Relaxed structures: R-3m SrZrN2(10-14) on P42/mnm MgF2(100)

3 cells of SrZrN2(10-14) on 5 of MgF2(100), with [3-2-1-1] along [012]; the film is strained by +0.7% and −3.6% in the plane and +1.0% along its normal. The learned potential PET-MAD placed the film on the substrate, for up to three pairs of terminations. DFT then relaxed up to 6 Å on each side of the interface, with the rest of the substrate held and the rest of the film rigid, and the same atoms of each slab alone.

The interface (80 F, 40 Mg, 60 N, 30 Sr and 30 Zr atoms), relaxed in r2SCAN+rVV10:
240
Lattice="-6.0533 4.5863 0 -3.0267 -9.1727 0 0 0 56" pbc="T T F"
F -3.028 -7.535 6.593
F -6.054 -2.948 6.593
F -3.028 -2.948 6.593
F -6.054 1.638 6.593
F -3.028 1.638 6.593
Mg -4.541 -6.936 7.575
Mg -7.567 -2.35 7.575
Mg -4.541 -2.35 7.575
Mg -1.514 -2.35 7.575
Mg -4.541 2.237 7.575
F -6.054 -5.865 8.422
F -3.027 -5.865 8.422
F -6.054 -1.279 8.422
F -3.027 -1.279 8.422
F -6.054 3.308 8.422
F -7.567 -3.634 9.035
F -4.541 -3.633 9.035
F -1.514 -3.633 9.035
F -4.541 0.953 9.035
F -1.514 0.953 9.035
Mg -3.027 -9.17 9.913
Mg -6.054 -4.583 9.913
Mg -3.027 -4.583 9.913
Mg -6.054 0.003 9.913
Mg -3.027 0.003 9.913
F -7.567 -5.513 10.801
F -4.54 -5.513 10.801
F -7.567 -0.927 10.801
F -4.54 -0.927 10.801
F -1.514 -0.927 10.801
F -3.027 -7.798 11.322
F -6.053 -3.212 11.322
F -3.027 -3.212 11.322
F -6.053 1.375 11.322
F -3.027 1.375 11.322
Mg -4.54 -6.88 12.223
Mg -7.567 -2.293 12.223
Mg -4.54 -2.293 12.223
Mg -1.513 -2.293 12.223
Mg -4.54 2.293 12.223
F -6.053 -5.975 13.127
F -3.027 -5.975 13.127
F -6.053 -1.388 13.127
F -3.027 -1.388 13.127
F -6.053 3.198 13.127
F -7.567 -3.682 13.611
F -4.54 -3.681 13.611
F -1.513 -3.682 13.611
F -4.54 0.905 13.611
F -1.513 0.905 13.611
Mg -6.053 -4.586 14.516
Mg -3.027 -4.586 14.516
Mg -6.053 0 14.516
Mg -3.027 0 14.516
Mg 0 0 14.516
F -7.567 -5.491 15.421
F -4.54 -5.491 15.421
F -7.567 -0.905 15.421
F -4.54 -0.905 15.421
F -1.513 -0.905 15.421
F -3.027 -7.784 15.904
F -6.053 -3.198 15.904
F -3.027 -3.198 15.904
F -6.053 1.388 15.904
F -3.027 1.388 15.904
Mg -4.54 -6.88 16.809
Mg -7.567 -2.293 16.809
Mg -4.54 -2.293 16.809
Mg -1.513 -2.293 16.809
Mg -4.54 2.293 16.809
F -6.053 -5.975 17.714
F -3.027 -5.975 17.714
F -6.053 -1.388 17.714
F -3.027 -1.388 17.714
F -6.053 3.198 17.714
F -7.567 -3.682 18.197
F -4.54 -3.681 18.197
F -1.513 -3.682 18.197
F -4.54 0.905 18.197
F -1.513 0.905 18.197
Mg -6.053 -4.586 19.102
Mg -3.027 -4.586 19.102
Mg -6.053 0 19.102
Mg -3.027 0 19.102
Mg 0 0 19.102
F -7.583 -5.54 19.928
F -4.523 -5.493 19.96
F -7.568 -0.886 20.019
F -1.522 -0.932 20.041
F -4.542 -0.918 20.058
F -2.978 -7.744 20.495
F -6.11 1.342 20.515
F -3.01 1.36 20.471
F -3.06 -3.257 20.615
F -6.026 -3.195 20.573
Mg -4.507 -6.827 21.339
Mg -4.571 2.227 21.298
Mg -1.537 -2.346 21.51
Mg -7.545 -2.153 21.473
Mg -4.543 -2.334 21.564
F -6.113 -5.915 22.029
F -6.004 3.242 22.217
F -3.067 -5.975 22.441
F -3.049 -1.359 22.393
F -5.997 -1.311 22.431
F -7.521 -3.628 22.709
F -1.53 0.965 22.684
F -4.537 1.076 22.894
F -1.411 -3.513 23.057
F -4.59 -3.691 23.255
Mg -3.03 -9.092 23.458
Mg -6.131 -4.813 23.526
Mg -2.998 0.134 23.653
Mg -6.122 0.055 23.969
F -5.027 -6.155 24.363
Mg -3.351 -5.18 24.489
F -1.428 -0.658 24.54
F -7.659 -4.908 24.708
F -7.518 -1.112 24.679
F -4.386 -0.447 24.829
Sr -3.111 -2.24 26.429
N -3.686 -4.811 26.54
Sr -6.126 3.752 26.7
Sr -6.207 -3.872 26.751
N -6.713 1.176 26.751
N -3.753 2.699 27.043
Zr -7.582 -0.825 27.099
N -2.478 -7.512 27.207
Zr -4.681 -6.992 27.156
N -5.485 -1.484 27.241
N -2.419 0.155 27.21
Zr -4.587 0.724 27.157
N -4.594 -6.952 29.226
N -7.638 -0.843 29.202
N -4.613 0.638 29.246
Sr -3.945 -4.436 29.303
Zr -8.46 -3.017 29.385
Zr -5.422 -1.496 29.39
Zr -2.4 0.003 29.427
Sr -6.983 1.645 29.354
Sr -6.981 -6.017 29.456
N -6.313 -3.549 29.578
N -3.261 -1.999 29.603
N -0.262 -0.477 29.596
N -8.458 -3.011 31.683
N -5.431 -1.482 31.683
N -2.405 0.046 31.683
Sr -4.77 -6.636 31.863
Sr -1.744 -5.108 31.863
Zr -6.296 -3.584 31.862
Zr -3.269 -2.055 31.862
Zr -0.242 -0.526 31.862
Sr -4.77 1.008 31.863
N -7.13 -5.673 32.052
N -4.103 -4.144 32.052
N -1.076 -2.616 32.052
N -6.258 -3.634 34.146
N -3.232 -2.105 34.146
N -0.205 -0.576 34.146
Sr -2.571 -7.259 34.326
Zr -7.123 -5.735 34.324
Zr -4.096 -4.206 34.324
Zr -1.069 -2.677 34.324
Sr -5.597 -1.144 34.326
Sr -2.571 0.385 34.326
N -4.93 -6.295 34.514
N -1.903 -4.767 34.514
N -4.93 1.348 34.514
N -7.085 -5.785 36.608
N -4.058 -4.256 36.608
N -1.032 -2.727 36.608
Zr -4.923 -6.357 36.786
Zr -1.896 -4.829 36.786
Sr -6.424 -3.295 36.788
Sr -3.398 -1.766 36.788
Sr -0.371 -0.237 36.788
Zr -4.923 1.287 36.786
N -2.73 -6.918 36.977
N -5.757 -0.803 36.977
N -2.73 0.726 36.977
N -4.885 -6.407 39.07
N -1.859 -4.878 39.07
N -4.885 1.237 39.07
Zr -2.723 -6.98 39.248
Zr -5.75 -0.865 39.248
Zr -2.723 0.664 39.248
Sr -7.251 -5.446 39.25
Sr -4.225 -3.917 39.25
Sr -1.198 -2.388 39.25
N -6.584 -2.954 39.439
N -3.557 -1.425 39.439
N -0.531 0.104 39.439
N -2.686 -7.029 41.532
N -5.712 -0.914 41.532
N -2.686 0.614 41.532
Sr -5.052 -6.068 41.712
Sr -2.025 -4.54 41.712
Zr -6.577 -3.016 41.711
Zr -3.55 -1.487 41.711
Zr -0.523 0.042 41.711
Sr -5.052 1.576 41.712
N -7.411 -5.105 41.901
N -4.384 -3.576 41.901
N -1.358 -2.047 41.901
N -6.539 -3.065 43.995
N -3.513 -1.537 43.995
N -0.486 -0.008 43.995
Sr -2.852 -6.691 44.175
Zr -7.404 -5.167 44.173
Zr -4.377 -3.638 44.173
Zr -1.35 -2.109 44.173
Sr -5.879 -0.576 44.175
Sr -2.852 0.953 44.175
N -5.211 -5.728 44.364
N -2.184 -4.199 44.364
N -5.211 1.916 44.364
N -7.376 -5.202 46.445
N -4.349 -3.673 46.445
N -1.323 -2.144 46.445
Zr -5.235 -5.703 46.645
Zr -2.208 -4.174 46.645
Sr -6.705 -2.733 46.617
Sr -3.679 -1.205 46.617
Sr -0.652 0.324 46.617
Zr -5.235 1.941 46.645
N -3.025 -6.343 46.798
N -6.052 -0.228 46.798
N -3.025 1.3 46.798
Zr -2.991 -6.426 48.871
N -5.179 -5.807 48.851
N -2.152 -4.278 48.851
Zr -6.018 -0.311 48.871
Zr -2.991 1.218 48.871
N -5.179 1.837 48.851
N -3.862 -8.449 49.102
N -6.889 -2.334 49.102
N -3.862 -0.805 49.102
Sr -7.525 -4.882 49.365
Sr -4.498 -3.354 49.365
Sr -1.472 -1.825 49.365

The strained slab of R-3m SrZrN2(10-14) alone (60 N, 30 Sr and 30 Zr atoms), relaxed in r2SCAN+rVV10:
120
Lattice="-6.0533 4.5863 0 -3.0267 -9.1727 0 0 0 35.84" pbc="T T F"
Sr -6.172 -3.812 6.568
Sr -3.145 -2.284 6.568
Sr -6.172 3.832 6.568
N -3.777 -4.841 6.828
N -6.804 1.274 6.828
N -3.777 2.803 6.828
Zr -4.657 -6.863 7.061
N -8.514 -2.898 7.083
N -5.488 -1.369 7.083
Zr -7.684 -0.748 7.061
N -2.461 0.159 7.083
Zr -4.657 0.781 7.061
N -4.62 -6.94 9.132
N -7.647 -0.825 9.132
N -4.62 0.704 9.132
Sr -6.998 -5.955 9.309
Sr -3.972 -4.427 9.309
Zr -8.469 -2.993 9.286
Zr -5.442 -1.465 9.286
Zr -2.416 0.064 9.287
Sr -6.999 1.688 9.309
N -6.324 -3.49 9.487
N -3.297 -1.961 9.487
N -0.271 -0.432 9.487
N -8.476 -2.965 11.583
N -5.449 -1.436 11.583
N -2.422 0.092 11.583
Sr -4.788 -6.59 11.763
Sr -1.762 -5.062 11.763
Zr -6.313 -3.538 11.762
Zr -3.287 -2.009 11.762
Zr -0.26 -0.48 11.762
Sr -4.788 1.053 11.763
N -7.147 -5.627 11.952
N -4.121 -4.098 11.952
N -1.094 -2.57 11.952
N -6.276 -3.588 14.046
N -3.249 -2.059 14.046
N -0.223 -0.53 14.046
Sr -2.588 -7.213 14.226
Zr -7.14 -5.689 14.224
Zr -4.114 -4.16 14.224
Zr -1.087 -2.631 14.224
Sr -5.615 -1.098 14.226
Sr -2.588 0.431 14.226
N -4.948 -6.249 14.414
N -1.921 -4.721 14.414
N -4.948 1.394 14.414
N -7.103 -5.739 16.508
N -4.076 -4.21 16.508
N -1.05 -2.681 16.508
Zr -4.941 -6.311 16.686
Zr -1.914 -4.783 16.686
Sr -6.442 -3.249 16.688
Sr -3.415 -1.72 16.688
Sr -0.389 -0.191 16.688
Zr -4.941 1.333 16.686
N -2.748 -6.872 16.877
N -5.775 -0.757 16.877
N -2.748 0.772 16.877
N -4.903 -6.361 18.97
N -1.876 -4.832 18.97
N -4.903 1.283 18.97
Zr -2.741 -6.934 19.148
Zr -5.768 -0.819 19.148
Zr -2.741 0.71 19.148
Sr -7.269 -5.4 19.15
Sr -4.242 -3.871 19.15
Sr -1.216 -2.342 19.15
N -6.602 -2.908 19.339
N -3.575 -1.379 19.339
N -0.548 0.15 19.339
N -2.704 -6.984 21.432
N -5.73 -0.868 21.432
N -2.703 0.66 21.432
Sr -5.069 -6.022 21.612
Sr -2.043 -4.494 21.612
Zr -6.594 -2.97 21.611
Zr -3.568 -1.441 21.611
Zr -0.541 0.088 21.611
Sr -5.069 1.622 21.612
N -7.429 -5.059 21.801
N -4.402 -3.53 21.801
N -1.375 -2.002 21.801
N -6.557 -3.02 23.895
N -3.53 -1.491 23.895
N -0.504 0.038 23.895
Sr -2.87 -6.645 24.075
Zr -7.421 -5.121 24.073
Zr -4.395 -3.592 24.073
Zr -1.368 -2.063 24.073
Sr -5.896 -0.53 24.075
Sr -2.87 0.999 24.075
N -5.229 -5.681 24.263
N -2.202 -4.153 24.263
N -5.229 1.962 24.263
N -7.394 -5.156 26.345
N -4.367 -3.627 26.345
N -1.34 -2.098 26.345
Zr -5.253 -5.657 26.545
Zr -2.226 -4.128 26.545
Sr -6.723 -2.687 26.517
Sr -3.696 -1.159 26.517
Sr -0.67 0.37 26.517
Zr -5.253 1.987 26.545
N -3.043 -6.297 26.698
N -6.069 -0.182 26.698
N -3.043 1.346 26.698
Zr -3.009 -6.38 28.771
N -5.197 -5.761 28.751
N -2.17 -4.232 28.751
Zr -6.035 -0.265 28.771
Zr -3.009 1.264 28.771
N -5.197 1.883 28.751
N -3.88 -8.403 29.002
N -6.907 -2.288 29.002
N -3.88 -0.759 29.002
Sr -7.543 -4.836 29.265
Sr -4.516 -3.308 29.265
Sr -1.49 -1.779 29.265
